Relaxed structures: CuGa3As2Se2

In CuGa3As2Se2, one Cu atom in 4 was replaced by Co or Cd. All runs used one cell of 32 atoms, in which the atoms and the lattice relaxed.

CuGa3As2Se2 (P-4m2), relaxed in PBEsol:
{"group": "P-4m2", "cell": {"a": 3.975, "c": 11.192}, "sites": [["As", "2g", 0, 0.5, 0.3729], ["Cu", "1a", 0, 0, 0], ["Ga", "1d", 0, 0, 0.5], ["Ga", "2f", 0.5, 0.5, 0.2469], ["Se", "2g", 0, 0.5, 0.883]]}

Co substituting for Cu in CuGa3As2Se2 (P-4m2), 1 in 4, spin-polarized, relaxed in PBEsol:
{"group": "I-4m2", "cell": {"a": 7.965, "c": 22.313}, "sites": [["As", "8i", 0, 0.2494, 0.1866], ["As", "8i", 0, 0.251, 0.6859], ["Co", "2a", 0, 0, 0], ["Cu", "2b", 0, 0, 0.5], ["Cu", "4f", 0, 0.5, 0.0002], ["Ga", "2c", 0, 0.5, 0.25], ["Ga", "2d", 0, 0.5, 0.75], ["Ga", "4e", 0, 0, 0.2506], ["Ga", "16j", 0.2492, 0.2502, 0.1231], ["Se", "8i", 0, 0.2469, 0.9433], ["Se", "8i", 0, 0.2497, 0.4417]]}

Cd substituting for Cu in CuGa3As2Se2 (P-4m2), 1 in 4, relaxed in PBEsol:
{"group": "I-4m2", "cell": {"a": 8.038, "c": 22.565}, "sites": [["As", "8i", 0, 0.2473, 0.6884], ["As", "8i", 0, 0.2516, 0.1863], ["Cd", "2a", 0, 0, 0], ["Cu", "2b", 0, 0, 0.5], ["Cu", "4f", 0, 0.5, 0.0038], ["Ga", "2c", 0, 0.5, 0.25], ["Ga", "2d", 0, 0.5, 0.75], ["Ga", "4e", 0, 0, 0.248], ["Ga", "16j", 0.2429, 0.248, 0.3746], ["Se", "8i", 0, 0.2478, 0.4415], ["Se", "8i", 0, 0.2696, 0.936]]}
